Relaxed structures: Fm-3m RbI(100) on P-4m2 Ga2AsP(100) [zincblende (110)]

5 cells of RbI(100) on 6 of Ga2AsP(100), with [031] along [001]; the film is strained by +1.5% and −3.8% in the plane and +0.4% along its normal. The learned potential PET-MAD placed the film on the substrate, for up to three pairs of terminations. DFT then relaxed up to 6 Å on each side of the interface, with the rest of the substrate held and the rest of the film rigid, and the same atoms of each slab alone.

The strained slab of Fm-3m RbI(100) alone (25 I and 25 Rb atoms), relaxed in r2SCAN+rVV10:
50
Lattice="0 11.1223 0 -11.7367 0 0 0 0 28" pbc="T T F"
I -4.636 3.861 6.646
Rb -5.802 0.524 6.705
I -9.33 1.636 6.657
Rb -1.11 2.748 6.705
Rb -8.154 4.975 6.695
I -11.677 6.084 6.661
Rb -3.454 7.193 6.703
I -6.98 8.311 6.66
Rb -10.499 9.418 6.704
I -2.287 10.534 6.657
I -5.796 0.52 10.349
Rb -9.32 1.63 10.337
I -1.11 2.744 10.349
Rb -4.633 3.852 10.332
I -8.156 4.967 10.347
Rb -11.675 6.082 10.337
I -3.457 7.192 10.349
Rb -6.968 8.301 10.336
Rb -2.271 10.523 10.337
I -10.495 9.414 10.35
Rb -5.792 0.508 14.009
I -9.313 1.62 14.009
Rb -1.097 2.732 14.009
I -4.618 3.845 14.009
Rb -8.139 4.957 14.009
I -11.66 6.069 14.009
Rb -3.444 7.181 14.009
I -6.965 8.293 14.009
Rb -10.486 9.406 14.009
I -2.271 10.518 14.009
I -5.796 0.509 17.676
Rb -9.302 1.627 17.683
I -1.102 2.734 17.676
Rb -4.607 3.852 17.683
I -8.144 4.958 17.676
Rb -11.649 6.076 17.683
I -3.449 7.183 17.676
Rb -6.954 8.3 17.683
I -10.491 9.407 17.676
Rb -2.26 10.525 17.683
Rb -5.791 0.508 21.332
Rb -1.096 2.732 21.332
Rb -8.138 4.957 21.332
Rb -3.444 7.181 21.332
Rb -10.486 9.406 21.332
I -9.313 1.619 21.354
I -4.618 3.844 21.354
I -11.66 6.068 21.354
I -6.966 8.293 21.354
I -2.271 10.517 21.354

The interface (36 As, 72 Ga, 25 I, 36 P and 25 Rb atoms), relaxed in r2SCAN+rVV10:
194
Lattice="0 11.1223 0 -11.7367 0 0 0 0 53.76" pbc="T T F"
P -9.78 2.947 6.866
P -5.868 2.947 6.866
P -1.956 2.947 6.866
P -9.78 8.508 6.866
P -5.868 8.508 6.866
P -1.956 8.508 6.866
Ga -7.826 1.808 7.407
Ga -3.914 1.808 7.407
Ga -0.001 1.808 7.407
Ga -7.826 7.369 7.407
Ga -3.914 7.369 7.407
Ga -0.001 7.369 7.407
Ga -9.775 4.116 8.934
Ga -5.863 4.116 8.934
Ga -1.951 4.116 8.934
Ga -9.775 9.678 8.934
Ga -5.863 9.678 8.934
Ga -1.951 9.678 8.934
As -11.732 5.553 8.978
As -7.82 5.553 8.978
As -3.907 5.553 8.978
As -11.732 11.114 8.978
As -7.82 11.114 8.978
As -3.907 11.114 8.978
Ga -11.735 1.444 10.948
Ga -7.823 1.444 10.948
Ga -3.91 1.444 10.948
P -9.779 2.796 10.935
P -5.867 2.796 10.935
P -1.955 2.796 10.935
Ga -11.735 7.005 10.948
Ga -7.823 7.005 10.948
Ga -3.91 7.005 10.948
P -9.779 8.357 10.935
P -5.867 8.357 10.935
P -1.955 8.357 10.935
As -7.824 0 12.896
As -3.912 0 12.896
As 0 0 12.896
Ga -9.781 4.122 12.896
Ga -5.868 4.122 12.896
Ga -1.956 4.122 12.896
As -7.824 5.561 12.896
As -3.912 5.561 12.896
As 0 5.561 12.896
Ga -9.781 9.683 12.896
Ga -5.868 9.683 12.896
Ga -1.956 9.683 12.896
Ga -7.824 1.439 14.852
Ga -3.912 1.439 14.852
Ga 0 1.439 14.852
P -9.781 2.781 14.852
P -5.868 2.781 14.852
P -1.956 2.781 14.852
Ga -7.824 7 14.852
Ga -3.912 7 14.852
Ga 0 7 14.852
P -9.781 8.342 14.852
P -5.868 8.342 14.852
P -1.956 8.342 14.852
As -7.824 0 16.808
As -3.912 0 16.808
As 0 0 16.808
Ga -9.781 4.122 16.808
Ga -5.868 4.122 16.808
Ga -1.956 4.122 16.808
As -7.824 5.561 16.808
As -3.912 5.561 16.808
As 0 5.561 16.808
Ga -9.781 9.683 16.808
Ga -5.868 9.683 16.808
Ga -1.956 9.683 16.808
Ga -7.824 1.439 18.764
Ga -3.912 1.439 18.764
Ga 0 1.439 18.764
P -9.781 2.781 18.764
P -5.868 2.781 18.764
P -1.956 2.781 18.764
Ga -7.824 7 18.764
Ga -3.912 7 18.764
Ga 0 7 18.764
P -9.781 8.342 18.764
P -5.868 8.342 18.764
P -1.956 8.342 18.764
As -7.824 0 20.72
As -3.912 0 20.72
As 0 0 20.72
Ga -9.781 4.122 20.72
Ga -5.868 4.122 20.72
Ga -1.956 4.122 20.72
As -7.824 5.561 20.72
As -3.912 5.561 20.72
As 0 5.561 20.72
Ga -9.781 9.683 20.72
Ga -5.868 9.683 20.72
Ga -1.956 9.683 20.72
Ga -7.824 1.439 22.676
Ga -3.912 1.439 22.676
Ga 0 1.439 22.676
P -9.781 2.781 22.676
P -5.868 2.781 22.676
P -1.956 2.781 22.676
Ga -7.824 7 22.676
Ga -3.912 7 22.676
Ga 0 7 22.676
P -9.781 8.342 22.676
P -5.868 8.342 22.676
P -1.956 8.342 22.676
Ga -9.791 4.124 24.638
Ga -5.877 4.136 24.61
Ga -1.956 4.134 24.603
Ga -9.782 9.705 24.601
Ga -5.872 9.707 24.595
Ga -1.957 9.714 24.596
As -11.735 0.035 24.669
As -7.827 0.037 24.665
As -3.918 0.034 24.662
As -7.837 5.577 24.655
As -3.916 5.578 24.654
As -0.004 5.586 24.665
P -9.787 8.328 26.546
P -5.878 8.316 26.523
P -1.962 8.34 26.536
P -9.786 2.802 26.617
P -5.881 2.793 26.587
P -1.964 2.759 26.559
Ga -11.722 1.44 26.7
Ga -7.849 1.439 26.697
Ga -3.937 1.427 26.697
Ga -7.835 6.972 26.677
Ga -3.906 6.99 26.665
Ga -0.011 6.981 26.697
Ga -1.939 4.556 28.03
Ga -5.905 10.07 28.035
Ga -5.862 4.576 28.11
Ga -9.796 10.082 28.072
Ga -1.987 10.073 28.082
Ga -9.784 4.375 28.391
As -7.835 0.146 28.797
As -3.961 0.127 28.814
As -0.03 0.131 28.8
As -3.881 5.748 28.802
As -0.015 5.742 28.803
As -7.82 5.759 28.79
I -9.803 3.151 30.919
Rb -6.202 1.942 31.887
Rb -1.832 4.527 32.049
Rb -8.835 6.531 32.142
Rb -4.037 8.783 32.148
I -0.541 7.833 32.296
I -7.531 9.798 32.344
Rb -10.977 11.094 32.268
I -2.679 1.082 32.389
I -5.374 5.377 32.378
I -6.471 2.129 35.748
I -1.667 4.383 35.791
I -8.798 6.567 35.843
Rb -2.921 1.052 35.918
Rb -9.928 3.262 35.937
Rb -5.238 5.457 35.915
Rb -0.562 7.749 35.895
I -4.068 8.812 35.864
Rb -7.571 9.892 35.918
I -11.083 11.082 35.896
I -2.916 1.04 39.538
Rb -6.437 2.152 39.538
I -9.958 3.265 39.538
Rb -1.742 4.377 39.538
I -5.263 5.489 39.538
Rb -8.784 6.601 39.538
I -0.569 7.714 39.538
Rb -4.09 8.826 39.538
I -7.611 9.938 39.538
Rb -11.132 11.05 39.538
Rb -2.905 1.047 43.212
I -6.442 2.154 43.205
Rb -9.947 3.272 43.212
I -1.747 4.378 43.205
Rb -5.252 5.496 43.212
I -8.789 6.603 43.205
Rb -0.557 7.721 43.212
I -4.094 8.827 43.205
Rb -7.599 9.945 43.212
I -11.136 11.052 43.205
I -2.916 1.039 46.883
Rb -6.436 2.152 46.861
I -9.958 3.264 46.883
Rb -1.741 4.377 46.861
I -5.263 5.488 46.883
Rb -8.783 6.601 46.861
I -0.569 7.713 46.883
Rb -4.089 8.826 46.861
I -7.611 9.937 46.883
Rb -11.131 11.05 46.861
